Relaxed structures from a DFT study of an adlayer of SiF on Si-terminated NbSi2(10-12)

They can include metastable forms and reference structures, such as a clean host or a free molecule. Learned potentials proposed many of the starting structures, and made any amorphous part.

A slab (F18Nb27Si78), relaxed in rev-vdW-DF2 with the first 45 atoms held:
123
Lattice="14.3393 0 0 -4.658 10.7008 0 0 0 25" pbc="T T F"
Si 10.837 1.617 6
Si 6.56 2.243 6.037
Si -0.275 5.184 6
Si 9.787 5.81 6.037
Si 2.952 8.751 6
Si -1.325 9.377 6.037
Si 13.782 0.504 6.487
Si 2.67 4.071 6.487
Si 5.897 7.638 6.487
Nb 8.364 0.541 6.881
Si 4.105 1.081 6.863
Nb 11.592 4.108 6.881
Si 7.332 4.648 6.863
Nb 0.479 7.674 6.881
Si 10.559 8.215 6.863
Nb 0.284 2.986 7.313
Nb 3.511 6.553 7.313
Nb 6.738 10.12 7.313
Nb 1.702 0.082 7.744
Nb 4.929 3.648 7.744
Nb 8.156 7.215 7.744
Si 9.119 3.031 7.763
Si -1.993 6.598 7.763
Si 1.234 10.165 7.763
Si 12.238 1.901 8.138
Si 1.126 5.468 8.138
Si 4.353 9.035 8.138
Si 6.803 2.023 8.588
Si 2.526 2.649 8.626
Si 10.03 5.59 8.588
Si 5.753 6.216 8.626
Si -1.082 9.157 8.588
Si 8.981 9.783 8.626
Si 9.748 0.911 9.076
Si -1.364 4.478 9.076
Si 1.863 8.045 9.076
Nb 4.331 0.947 9.47
Si 0.071 1.487 9.451
Nb 7.558 4.514 9.47
Si 3.298 5.054 9.451
Nb 10.785 8.081 9.47
Si 6.525 8.621 9.451
Nb 10.589 3.393 9.901
Nb -0.523 6.96 9.901
Nb 2.704 10.526 9.901
Nb 11.998 0.481 10.255
Nb 0.898 4.033 10.343
Si 8.309 7.016 10.338
Nb 4.12 7.617 10.282
Si 5.108 3.428 10.361
Si -2.802 10.592 10.351
Si 8.201 2.274 10.725
Si 11.424 5.857 10.687
Si 0.342 9.424 10.697
Si 2.837 2.423 11.149
Si 1.739 6.605 11.149
Si 12.826 3.045 11.193
Si 5.964 5.971 11.226
Si 9.206 9.547 11.21
Si 4.929 10.164 11.182
Si -2.167 8.435 11.607
Si 8.976 4.888 11.666
Si 5.721 1.27 11.793
Si 10.456 1.798 12.048
Nb 6.728 8.535 12.017
Nb 3.512 4.913 12.079
Si -0.706 5.42 12.059
Si 2.512 9.015 12.124
Nb 0.284 1.379 12.185
Nb 3.323 0.171 12.508
Nb 6.648 3.779 12.549
Nb 9.738 7.336 12.533
Si 12.232 0.255 12.761
Si 4.237 7.417 12.807
Nb 11.209 4.443 12.91
Nb 0.07 7.998 12.874
Nb 7.985 0.792 12.953
Si 1.187 3.831 12.971
Si 7.358 6.28 13.241
Si -3.774 9.822 13.345
Si 4.363 2.743 13.379
Si -2.175 6.829 13.439
Si 9.032 3.138 13.465
Si 1.674 6.154 13.602
Si 5.537 10.199 13.824
Si -1.114 3.031 13.858
Si 2.229 1.903 14.015
Si 0.978 10.236 13.957
Si 5.939 7.84 14.454
Si -1.694 9.042 14.604
Si 13.702 0.698 14.729
Si 3.654 5.481 14.812
Si 5.923 4.612 14.927
Si 10.329 6 14.944
Si 9.314 8.38 14.919
Si 7.272 2.402 15.015
Si 3.27 9.899 15.016
Si 11.027 2.977 15.075
Si 0.113 4.527 15.245
Si -0.071 6.95 15.341
Si 11.405 0.661 15.461
F 2.135 2.026 15.619
Si 3.908 7.671 15.642
F 7.83 8.388 15.659
F 2.848 4.582 15.935
F 9.172 5.402 15.923
Si 4.993 2.681 15.988
Si 4.942 0.337 16.102
Si -2.302 7.276 16.078
F 0.083 0.802 16.177
F 6.613 5.338 16.211
F 8.276 2.74 16.269
F 10.064 8.795 16.317
F 3.649 10.614 16.427
F 11.274 3.659 16.527
F 0.993 7.354 16.516
F -1.19 10.519 16.57
F 0.409 3.927 16.7
F 11.301 0.362 17.036
F 4.026 7.685 17.244
F 1.185 10.55 17.332
F 4.66 3.098 17.512
F -2.415 7.341 17.676

A slab (F18Nb27Si78), relaxed in rev-vdW-DF2 with the first 45 atoms held:
123
Lattice="14.3393 0 0 -4.658 10.7008 0 0 0 25" pbc="T T F"
Si 10.837 1.617 6
Si 6.56 2.243 6.037
Si -0.275 5.184 6
Si 9.787 5.81 6.037
Si 2.952 8.751 6
Si -1.325 9.377 6.037
Si 13.782 0.504 6.487
Si 2.67 4.071 6.487
Si 5.897 7.638 6.487
Nb 8.364 0.541 6.881
Si 4.105 1.081 6.863
Nb 11.592 4.108 6.881
Si 7.332 4.648 6.863
Nb 0.479 7.674 6.881
Si 10.559 8.215 6.863
Nb 0.284 2.986 7.313
Nb 3.511 6.553 7.313
Nb 6.738 10.12 7.313
Nb 1.702 0.082 7.744
Nb 4.929 3.648 7.744
Nb 8.156 7.215 7.744
Si 9.119 3.031 7.763
Si -1.993 6.598 7.763
Si 1.234 10.165 7.763
Si 12.238 1.901 8.138
Si 1.126 5.468 8.138
Si 4.353 9.035 8.138
Si 6.803 2.023 8.588
Si 2.526 2.649 8.626
Si 10.03 5.59 8.588
Si 5.753 6.216 8.626
Si -1.082 9.157 8.588
Si 8.981 9.783 8.626
Si 9.748 0.911 9.076
Si -1.364 4.478 9.076
Si 1.863 8.045 9.076
Nb 4.331 0.947 9.47
Si 0.071 1.487 9.451
Nb 7.558 4.514 9.47
Si 3.298 5.054 9.451
Nb 10.785 8.081 9.47
Si 6.525 8.621 9.451
Nb 10.589 3.393 9.901
Nb -0.523 6.96 9.901
Nb 2.704 10.526 9.901
Nb 11.998 0.487 10.262
Nb 0.882 4.05 10.287
Nb 4.122 7.61 10.285
Si -2.81 10.578 10.34
Si 5.065 3.445 10.37
Si 8.333 7.035 10.359
Si 8.228 2.259 10.717
Si 11.435 5.849 10.713
Si 0.342 9.435 10.694
Si 2.795 2.428 11.105
Si 12.834 3.038 11.185
Si 5.948 5.977 11.185
Si 4.928 10.152 11.17
Si 1.751 6.62 11.251
Si 9.213 9.528 11.251
Si 9.029 4.856 11.613
Si 5.761 1.329 11.66
Si -2.175 8.436 11.667
Nb 6.72 8.522 12.018
Si 10.461 1.798 12.083
Si -0.763 5.465 12.064
Si 2.52 9.021 12.144
Nb 0.28 1.387 12.172
Nb 3.455 4.874 12.227
Nb 3.295 0.208 12.492
Nb 6.624 3.788 12.452
Nb 9.818 7.294 12.641
Si 12.253 0.243 12.771
Si 1.042 3.899 12.803
Si 4.241 7.446 12.844
Nb 11.208 4.355 12.901
Nb 0.085 8.074 12.855
Nb 8.015 0.757 12.972
Si 7.462 6.242 13.106
Si -3.717 9.843 13.348
Si 8.957 3.162 13.465
Si 4.597 2.699 13.617
Si -2.079 6.806 13.654
Si 0.974 10.628 13.652
Si 2.335 2.172 13.85
Si 5.547 10.229 13.832
Si -1.014 3.015 13.952
Si 1.347 6.015 13.98
Si 6.18 7.796 14.419
Si 5.743 5.149 14.483
Si -1.235 9.469 14.743
Si 13.789 0.642 14.754
Si 10.214 5.822 14.896
Si 9.337 8.359 14.911
Si 11.047 2.881 15.061
Si 3.48 5.809 15.067
Si 1.158 8.553 15.124
Si 7.464 2.1 15.155
Si 3.227 9.809 15.154
F 2.071 2.374 15.437
Si 11.482 0.581 15.47
Si -0.124 4.638 15.487
F 7.68 8.282 15.523
F 8.938 5.422 15.834
F -2.264 8.827 15.837
Si 5.23 2.243 15.882
Si -2.046 6.022 15.894
Si 4.387 7.848 15.857
F 6.291 4.905 16.001
Si 4.745 0.032 16.133
F 0.272 0.732 16.151
F 8.468 2.618 16.331
F 3.104 4.828 16.303
F 9.8 8.489 16.438
F 1.035 7.7 16.512
F 11.195 3.458 16.58
F 3.235 10.666 16.573
F 0.487 4.166 16.89
F 11.331 0.252 17.039
F 4.908 3.038 17.234
F -1.751 6.718 17.309
F 4.709 7.792 17.431
F 0.438 10.259 17.634

A slab (F18Nb27Si78), relaxed in rev-vdW-DF2 with the first 45 atoms held:
123
Lattice="14.3393 0 0 -4.658 10.7008 0 0 0 25" pbc="T T F"
Si 10.837 1.617 6
Si 6.56 2.243 6.037
Si -0.275 5.184 6
Si 9.787 5.81 6.037
Si 2.952 8.751 6
Si -1.325 9.377 6.037
Si 13.782 0.504 6.487
Si 2.67 4.071 6.487
Si 5.897 7.638 6.487
Nb 8.364 0.541 6.881
Si 4.105 1.081 6.863
Nb 11.592 4.108 6.881
Si 7.332 4.648 6.863
Nb 0.479 7.674 6.881
Si 10.559 8.215 6.863
Nb 0.284 2.986 7.313
Nb 3.511 6.553 7.313
Nb 6.738 10.12 7.313
Nb 1.702 0.082 7.744
Nb 4.929 3.648 7.744
Nb 8.156 7.215 7.744
Si 9.119 3.031 7.763
Si -1.993 6.598 7.763
Si 1.234 10.165 7.763
Si 12.238 1.901 8.138
Si 1.126 5.468 8.138
Si 4.353 9.035 8.138
Si 6.803 2.023 8.588
Si 2.526 2.649 8.626
Si 10.03 5.59 8.588
Si 5.753 6.216 8.626
Si -1.082 9.157 8.588
Si 8.981 9.783 8.626
Si 9.748 0.911 9.076
Si -1.364 4.478 9.076
Si 1.863 8.045 9.076
Nb 4.331 0.947 9.47
Si 0.071 1.487 9.451
Nb 7.558 4.514 9.47
Si 3.298 5.054 9.451
Nb 10.785 8.081 9.47
Si 6.525 8.621 9.451
Nb 10.589 3.393 9.901
Nb -0.523 6.96 9.901
Nb 2.704 10.526 9.901
Nb 11.992 0.489 10.297
Nb 4.12 7.616 10.255
Si -2.804 10.585 10.31
Si 5.106 3.438 10.362
Nb 0.894 4.042 10.367
Si 8.314 7.02 10.354
Si 8.192 2.291 10.717
Si 11.431 5.852 10.747
Si 0.346 9.405 10.689
Si 2.791 2.445 11.131
Si 12.819 3.069 11.231
Si 5.975 5.986 11.245
Si 1.731 6.585 11.152
Si 9.238 9.563 11.169
Si 4.948 10.143 11.166
Si -2.146 8.475 11.582
Si 5.774 1.275 11.685
Si 9.019 4.891 11.695
Nb 0.283 1.344 11.994
Si -0.684 5.438 12.04
Si 10.408 1.79 12.056
Nb 3.491 4.927 12.137
Si 2.524 8.997 12.136
Nb 6.744 8.538 12.231
Nb 3.376 0.222 12.401
Nb 9.759 7.36 12.537
Nb 6.625 3.785 12.562
Si 4.322 7.403 12.75
Si 12.244 0.264 12.86
Nb 7.969 0.819 12.915
Nb 0.078 7.959 12.859
Si 1.15 3.901 13.034
Nb 11.304 4.367 13.071
Si 4.226 2.617 13.237
Si 7.444 6.273 13.284
Si -3.55 9.847 13.283
Si -2.215 6.887 13.419
Si 8.995 3.172 13.488
Si 2.23 6.698 13.792
Si 0.926 10.264 13.801
Si 1.897 1.72 13.937
Si 12.964 2.332 13.88
Si 5.42 10.273 13.925
Si 8.883 9.167 14.486
Si -1.541 9.27 14.571
Si -0.528 4.684 14.732
Si 5.827 7.783 14.69
Si 3.761 4.482 14.751
Si 6.955 2.374 14.878
Si 6.03 5.07 14.888
Si 10.222 6.182 14.907
Si 3.007 10.092 15.059
Si 10.741 3.01 15.244
Si -0.269 7.012 15.363
F 1.683 1.678 15.543
Si 3.524 7.787 15.452
Si 13.135 0.646 15.645
F 8.994 5.628 15.831
Si 4.392 0.033 15.88
Si 10.847 0.692 15.874
Si 4.792 2.356 15.874
F 2.613 4.524 15.908
F 9.096 8.471 15.953
F 7.961 2.755 16.126
F -0.375 3.849 16.133
F 6.594 8.084 16.1
F 6.551 5.113 16.409
F 7.541 0.02 16.547
Si -2.426 6.963 16.474
F 0.839 7.184 16.548
F 10.778 3.68 16.705
F 13.988 0.716 17
F 3.555 7.482 17.028
F -2.813 8.338 17.216
F 10.097 0.397 17.262
F 0.206 10.134 17.296
F 4.666 2.908 17.383
F -2.242 5.902 17.66

A slab (F19Nb27Si79), relaxed in rev-vdW-DF2 with the first 45 atoms held:
125
Lattice="14.3393 0 0 -4.658 10.7008 0 0 0 25" pbc="T T F"
Si 10.837 1.617 6
Si 6.56 2.243 6.037
Si -0.275 5.184 6
Si 9.787 5.81 6.037
Si 2.952 8.751 6
Si -1.325 9.377 6.037
Si 13.782 0.504 6.487
Si 2.67 4.071 6.487
Si 5.897 7.638 6.487
Nb 8.364 0.541 6.881
Si 4.105 1.081 6.863
Nb 11.592 4.108 6.881
Si 7.332 4.648 6.863
Nb 0.479 7.674 6.881
Si 10.559 8.215 6.863
Nb 0.284 2.986 7.313
Nb 3.511 6.553 7.313
Nb 6.738 10.12 7.313
Nb 1.702 0.082 7.744
Nb 4.929 3.648 7.744
Nb 8.156 7.215 7.744
Si 9.119 3.031 7.763
Si -1.993 6.598 7.763
Si 1.234 10.165 7.763
Si 12.238 1.901 8.138
Si 1.126 5.468 8.138
Si 4.353 9.035 8.138
Si 6.803 2.023 8.588
Si 2.526 2.649 8.626
Si 10.03 5.59 8.588
Si 5.753 6.216 8.626
Si -1.082 9.157 8.588
Si 8.981 9.783 8.626
Si 9.748 0.911 9.076
Si -1.364 4.478 9.076
Si 1.863 8.045 9.076
Nb 4.331 0.947 9.47
Si 0.071 1.487 9.451
Nb 7.558 4.514 9.47
Si 3.298 5.054 9.451
Nb 10.785 8.081 9.47
Si 6.525 8.621 9.451
Nb 10.589 3.393 9.901
Nb -0.523 6.96 9.901
Nb 2.704 10.526 9.901
Nb 12.002 0.496 10.327
Si 8.3 7.02 10.324
Si -2.807 10.58 10.319
Si 5.101 3.443 10.351
Nb 0.896 4.037 10.362
Nb 4.109 7.636 10.355
Si 8.218 2.3 10.695
Si 11.426 5.867 10.7
Si 0.331 9.396 10.697
Si 2.793 2.422 11.12
Si 12.823 3.067 11.214
Si 5.915 5.961 11.198
Si 1.733 6.62 11.18
Si 9.234 9.57 11.184
Si 4.949 10.171 11.168
Si 5.777 1.269 11.635
Si 9.003 4.867 11.617
Si -2.134 8.447 11.611
Nb 0.271 1.35 12.04
Si -0.707 5.453 12.045
Si 10.458 1.81 12.106
Nb 3.512 4.912 12.102
Si 2.489 9.08 12.085
Nb 6.72 8.537 12.24
Nb 3.332 0.199 12.446
Nb 9.77 7.339 12.442
Nb 6.599 3.78 12.589
Si 12.328 0.299 12.944
Nb 7.987 0.879 12.859
Nb 11.204 4.43 12.92
Si 1.209 3.706 12.985
Si 4.193 7.388 12.954
Nb 0.106 7.999 12.975
Si 7.466 6.187 13.063
Si 4.221 2.583 13.172
Si 8.97 3.22 13.433
Si -3.57 9.824 13.372
Si -2.186 6.84 13.455
Si 1.631 5.994 13.6
Si 0.895 10.446 13.683
Si -1.218 2.808 13.945
Si 5.489 10.551 13.875
Si 1.971 1.7 13.98
Si 8.43 8.577 14.275
Si 5.917 7.636 14.608
Si 2.538 8.102 14.678
Si 3.963 4.266 14.819
Si 10.163 6.24 14.823
Si -1.459 9.362 14.802
Si 7.025 2.4 14.895
Si 6.051 5.268 14.913
Si 2.831 10.396 15.043
Si 0.045 4.611 15.052
Si 10.877 3.24 15.166
Si -0.419 6.966 15.409
Si 9.592 10.231 15.388
F 1.761 1.732 15.599
F 7.646 7.84 15.673
F 9.036 5.547 15.777
Si 10.818 0.942 15.853
F 2.821 4.582 15.926
F 5.278 8.451 15.867
Si 13.086 1.433 15.97
F 2.932 7.253 16
Si -2.599 7.47 16.041
Si 4.943 2.292 16.05
F 8.086 2.828 16.085
F 6.634 5.097 16.407
Si 3.953 0.147 16.538
F 0.433 4.017 16.493
F 7.629 0.014 16.608
F 11.178 3.953 16.597
F 0.479 7.165 16.748
F -4.178 9.616 16.784
F 10.105 0.741 17.275
F 0.47 10.036 17.278
F 13.486 1.946 17.436
F 5.062 2.913 17.539
F -2.733 7.527 17.641
F 2.823 0.33 17.656

A slab (F19Nb27Si79), relaxed in rev-vdW-DF2 with the first 45 atoms held:
125
Lattice="14.3393 0 0 -4.658 10.7008 0 0 0 25" pbc="T T F"
Si 10.837 1.617 6
Si 6.56 2.243 6.037
Si -0.275 5.184 6
Si 9.787 5.81 6.037
Si 2.952 8.751 6
Si -1.325 9.377 6.037
Si 13.782 0.504 6.487
Si 2.67 4.071 6.487
Si 5.897 7.638 6.487
Nb 8.364 0.541 6.881
Si 4.105 1.081 6.863
Nb 11.592 4.108 6.881
Si 7.332 4.648 6.863
Nb 0.479 7.674 6.881
Si 10.559 8.215 6.863
Nb 0.284 2.986 7.313
Nb 3.511 6.553 7.313
Nb 6.738 10.12 7.313
Nb 1.702 0.082 7.744
Nb 4.929 3.648 7.744
Nb 8.156 7.215 7.744
Si 9.119 3.031 7.763
Si -1.993 6.598 7.763
Si 1.234 10.165 7.763
Si 12.238 1.901 8.138
Si 1.126 5.468 8.138
Si 4.353 9.035 8.138
Si 6.803 2.023 8.588
Si 2.526 2.649 8.626
Si 10.03 5.59 8.588
Si 5.753 6.216 8.626
Si -1.082 9.157 8.588
Si 8.981 9.783 8.626
Si 9.748 0.911 9.076
Si -1.364 4.478 9.076
Si 1.863 8.045 9.076
Nb 4.331 0.947 9.47
Si 0.071 1.487 9.451
Nb 7.558 4.514 9.47
Si 3.298 5.054 9.451
Nb 10.785 8.081 9.47
Si 6.525 8.621 9.451
Nb 10.589 3.393 9.901
Nb -0.523 6.96 9.901
Nb 2.704 10.526 9.901
Nb 4.112 7.62 10.25
Nb 11.994 0.491 10.344
Si 5.083 3.43 10.338
Si 8.312 7.025 10.329
Si -2.784 10.604 10.333
Nb 0.894 4.038 10.411
Si 8.199 2.272 10.7
Si 11.437 5.841 10.713
Si 0.34 9.417 10.694
Si 9.215 9.555 11.127
Si 2.792 2.446 11.233
Si 12.806 3.051 11.2
Si 6.007 6.046 11.163
Si 1.749 6.551 11.179
Si 4.945 10.164 11.171
Si 9.003 4.858 11.635
Si -2.108 8.433 11.565
Si 5.72 1.303 11.714
Si -0.675 5.455 12.028
Nb 0.289 1.355 12.06
Si 10.399 1.813 12.095
Si 2.495 9.048 12.074
Nb 3.682 5.018 12.154
Nb 6.758 8.567 12.294
Nb 3.322 0.185 12.536
Nb 6.57 3.804 12.462
Nb 9.783 7.32 12.47
Si 4.282 7.526 12.758
Nb 0.079 7.957 12.841
Si 12.284 0.307 12.942
Nb 7.972 0.812 12.901
Nb 11.191 4.376 13.009
Si -3.667 9.762 13.141
Si 0.735 3.686 13.198
Si 7.486 6.228 13.186
Si 8.877 3.204 13.438
Si -2.213 6.822 13.407
Si 4.22 2.684 13.482
Si 12.873 2.523 13.842
Si 2.199 6.751 13.793
Si 1.022 10.3 13.756
Si 5.48 10.409 14.001
Si 5.427 5.416 14.194
Si 1.769 1.181 14.342
Si 8.718 8.819 14.276
Si 2.543 4.395 14.414
Si -1.026 4.82 14.732
Si 5.746 7.831 14.716
Si -1.112 9.395 14.678
Si 10.077 6.066 14.827
Si 7.051 2.435 14.863
Si 3.085 10.182 15.069
Si 10.461 3.198 15.255
Si -0.309 6.989 15.325
Si 3.442 7.874 15.456
Si -4.441 10.599 15.524
F 8.697 5.644 15.631
F 2.054 2.137 15.682
F 5.31 4.921 15.742
Si 4.894 2.199 15.77
F 8.693 8.256 15.824
F -2.7 8.751 15.846
Si 10.787 0.912 15.945
Si 12.992 1.512 15.999
F 2.545 4.612 16.005
Si 0.1 10.624 16.111
F 7.896 2.943 16.183
Si -2.565 7.052 16.165
F 6.344 7.898 16.225
F -1.23 4.324 16.289
F 7.689 0.132 16.556
F 0.755 7.056 16.552
F 10.417 3.901 16.713
F 3.436 7.557 17.027
F 4.53 2.943 17.141
F -4.151 10.206 17.07
F 10.141 0.604 17.382
F -0.846 2.096 17.408
F 0.602 10.021 17.507
F -2.764 7.019 17.747

A slab (F19Nb27Si79), relaxed in rev-vdW-DF2 with the first 45 atoms held:
125
Lattice="14.3393 0 0 -4.658 10.7008 0 0 0 25" pbc="T T F"
Si 10.837 1.617 6
Si 6.56 2.243 6.037
Si -0.275 5.184 6
Si 9.787 5.81 6.037
Si 2.952 8.751 6
Si -1.325 9.377 6.037
Si 13.782 0.504 6.487
Si 2.67 4.071 6.487
Si 5.897 7.638 6.487
Nb 8.364 0.541 6.881
Si 4.105 1.081 6.863
Nb 11.592 4.108 6.881
Si 7.332 4.648 6.863
Nb 0.479 7.674 6.881
Si 10.559 8.215 6.863
Nb 0.284 2.986 7.313
Nb 3.511 6.553 7.313
Nb 6.738 10.12 7.313
Nb 1.702 0.082 7.744
Nb 4.929 3.648 7.744
Nb 8.156 7.215 7.744
Si 9.119 3.031 7.763
Si -1.993 6.598 7.763
Si 1.234 10.165 7.763
Si 12.238 1.901 8.138
Si 1.126 5.468 8.138
Si 4.353 9.035 8.138
Si 6.803 2.023 8.588
Si 2.526 2.649 8.626
Si 10.03 5.59 8.588
Si 5.753 6.216 8.626
Si -1.082 9.157 8.588
Si 8.981 9.783 8.626
Si 9.748 0.911 9.076
Si -1.364 4.478 9.076
Si 1.863 8.045 9.076
Nb 4.331 0.947 9.47
Si 0.071 1.487 9.451
Nb 7.558 4.514 9.47
Si 3.298 5.054 9.451
Nb 10.785 8.081 9.47
Si 6.525 8.621 9.451
Nb 10.589 3.393 9.901
Nb -0.523 6.96 9.901
Nb 2.704 10.526 9.901
Nb 11.997 0.485 10.317
Si 8.291 7.029 10.325
Nb 4.113 7.625 10.269
Si -2.797 10.581 10.336
Si 5.089 3.429 10.366
Nb 0.901 4.041 10.357
Si 8.201 2.284 10.7
Si 11.459 5.852 10.682
Si 0.329 9.402 10.696
Si 2.8 2.419 11.161
Si 12.826 3.077 11.219
Si 5.943 5.965 11.215
Si 1.723 6.598 11.173
Si 9.256 9.574 11.171
Si 4.95 10.152 11.164
Si -2.138 8.44 11.632
Si 5.743 1.287 11.714
Si 8.999 4.889 11.66
Nb 0.267 1.358 12.036
Si -0.72 5.465 12.03
Si 10.405 1.804 12.054
Nb 3.489 4.929 12.112
Si 2.513 9.025 12.114
Nb 6.729 8.531 12.225
Nb 9.789 7.327 12.375
Nb 3.336 0.203 12.496
Nb 6.604 3.756 12.539
Si 4.324 7.403 12.762
Si 12.262 0.28 12.921
Nb 8.002 0.85 12.88
Nb 11.26 4.389 12.905
Nb 0.06 7.958 12.894
Si 1.148 3.92 12.994
Si 7.406 6.215 13.19
Si -3.645 9.796 13.344
Si 8.974 3.241 13.44
Si 4.224 2.676 13.469
Si -2.305 6.831 13.535
Si 0.962 10.296 13.7
Si 2.236 6.7 13.8
Si 1.91 1.783 13.949
Si 12.892 2.526 13.861
Si 5.435 10.339 13.915
Si 8.551 8.471 14.286
Si -0.404 4.645 14.733
Si 3.714 4.793 14.736
Si 5.821 7.827 14.709
Si -1.453 9.303 14.713
Si 7.012 2.319 14.865
Si 6.04 5.043 14.873
Si 2.896 10.108 15.041
Si 10.693 2.979 15.133
Si -0.277 6.928 15.329
Si 9.56 10.252 15.397
Si 3.541 7.833 15.459
F 1.702 1.773 15.569
F 9.259 5.492 15.577
Si 4.862 2.053 15.799
Si 10.809 0.72 15.897
Si 13.024 1.4 16.013
F 2.717 4.476 15.969
Si 9.563 7.028 15.987
F 7.981 2.754 16.125
Si -2.445 7.58 16.106
F -0.051 3.932 16.158
F 6.582 8.072 16.156
F 6.708 5.145 16.336
F 11.081 3.854 16.445
F 7.521 0.05 16.529
Si -0.703 10.679 16.536
F 0.769 7.024 16.57
F -4.148 9.711 16.798
F 3.503 7.538 17.037
F 4.778 3.034 17.087
F 10.06 0.431 17.286
F 0.428 9.854 17.316
F 8.91 7.177 17.433
F 13.431 1.885 17.483
F 2.809 0.265 17.608
F -2.259 7.924 17.677

A slab (F19Nb27Si79), relaxed in rev-vdW-DF2 with the first 45 atoms held:
125
Lattice="14.3393 0 0 -4.658 10.7008 0 0 0 25" pbc="T T F"
Si 10.837 1.617 6
Si 6.56 2.243 6.037
Si -0.275 5.184 6
Si 9.787 5.81 6.037
Si 2.952 8.751 6
Si -1.325 9.377 6.037
Si 13.782 0.504 6.487
Si 2.67 4.071 6.487
Si 5.897 7.638 6.487
Nb 8.364 0.541 6.881
Si 4.105 1.081 6.863
Nb 11.592 4.108 6.881
Si 7.332 4.648 6.863
Nb 0.479 7.674 6.881
Si 10.559 8.215 6.863
Nb 0.284 2.986 7.313
Nb 3.511 6.553 7.313
Nb 6.738 10.12 7.313
Nb 1.702 0.082 7.744
Nb 4.929 3.648 7.744
Nb 8.156 7.215 7.744
Si 9.119 3.031 7.763
Si -1.993 6.598 7.763
Si 1.234 10.165 7.763
Si 12.238 1.901 8.138
Si 1.126 5.468 8.138
Si 4.353 9.035 8.138
Si 6.803 2.023 8.588
Si 2.526 2.649 8.626
Si 10.03 5.59 8.588
Si 5.753 6.216 8.626
Si -1.082 9.157 8.588
Si 8.981 9.783 8.626
Si 9.748 0.911 9.076
Si -1.364 4.478 9.076
Si 1.863 8.045 9.076
Nb 4.331 0.947 9.47
Si 0.071 1.487 9.451
Nb 7.558 4.514 9.47
Si 3.298 5.054 9.451
Nb 10.785 8.081 9.47
Si 6.525 8.621 9.451
Nb 10.589 3.393 9.901
Nb -0.523 6.96 9.901
Nb 2.704 10.526 9.901
Nb 12 0.492 10.334
Si 5.106 3.435 10.348
Si 8.311 7.024 10.338
Nb 4.121 7.622 10.263
Si -2.822 10.589 10.313
Nb 0.899 4.044 10.366
Si 8.197 2.293 10.714
Si 11.437 5.849 10.71
Si 0.346 9.409 10.682
Si 2.793 2.452 11.118
Si 1.737 6.591 11.146
Si 12.837 3.052 11.225
Si 5.944 5.982 11.22
Si 9.228 9.562 11.201
Si 4.954 10.147 11.166
Si -2.118 8.468 11.552
Si 5.77 1.272 11.67
Si 9.004 4.872 11.658
Si -0.687 5.417 12.02
Nb 0.299 1.342 12.076
Si 10.425 1.77 12.08
Nb 3.511 4.942 12.136
Si 2.53 8.992 12.154
Nb 6.74 8.54 12.286
Nb 3.363 0.236 12.383
Nb 9.784 7.324 12.496
Nb 6.601 3.785 12.559
Si 4.314 7.41 12.773
Nb 7.959 0.813 12.897
Nb 0.058 7.966 12.852
Si 12.29 0.289 12.961
Si 1.204 3.911 13.005
Nb 11.249 4.382 12.974
Si 4.248 2.618 13.18
Si 7.454 6.221 13.177
Si -3.542 9.761 13.322
Si 8.952 3.171 13.428
Si -2.204 6.854 13.378
Si 2.175 6.669 13.764
Si 0.927 10.291 13.776
Si 12.944 2.607 13.902
Si 5.447 10.35 13.912
Si 1.989 1.773 13.953
Si 8.615 8.547 14.415
Si -1.456 9.402 14.538
Si 3.903 4.425 14.768
Si -0.259 4.695 14.797
Si 5.725 7.78 14.763
Si 6.997 2.387 14.875
Si 6.086 5.234 14.935
Si 10.236 6.02 14.851
Si 3.024 10.121 15.044
Si 10.666 3.024 15.163
Si -0.39 7.058 15.313
Si 9.738 10.407 15.349
Si 3.375 7.799 15.441
F 1.861 1.838 15.581
F 8.949 5.341 15.61
Si 4.459 0.106 15.896
Si 10.849 0.731 15.867
Si 4.875 2.424 15.935
F 2.792 4.688 15.931
F 8.516 7.815 15.89
Si 13.045 1.44 16.006
F 8.014 2.741 16.12
F 0.212 3.989 16.178
F 6.17 8.312 16.251
F 7.554 0.034 16.538
F 6.595 5.135 16.459
Si -2.468 6.661 16.475
F 0.668 7.347 16.521
F 10.673 3.64 16.654
F -3.762 10.021 16.671
F 3.368 7.496 17.015
F 10.091 0.486 17.258
F 0.226 10.199 17.32
F -1.99 5.437 17.399
F 13.402 2.013 17.457
F 4.788 2.894 17.473
F -2.938 7.77 17.521
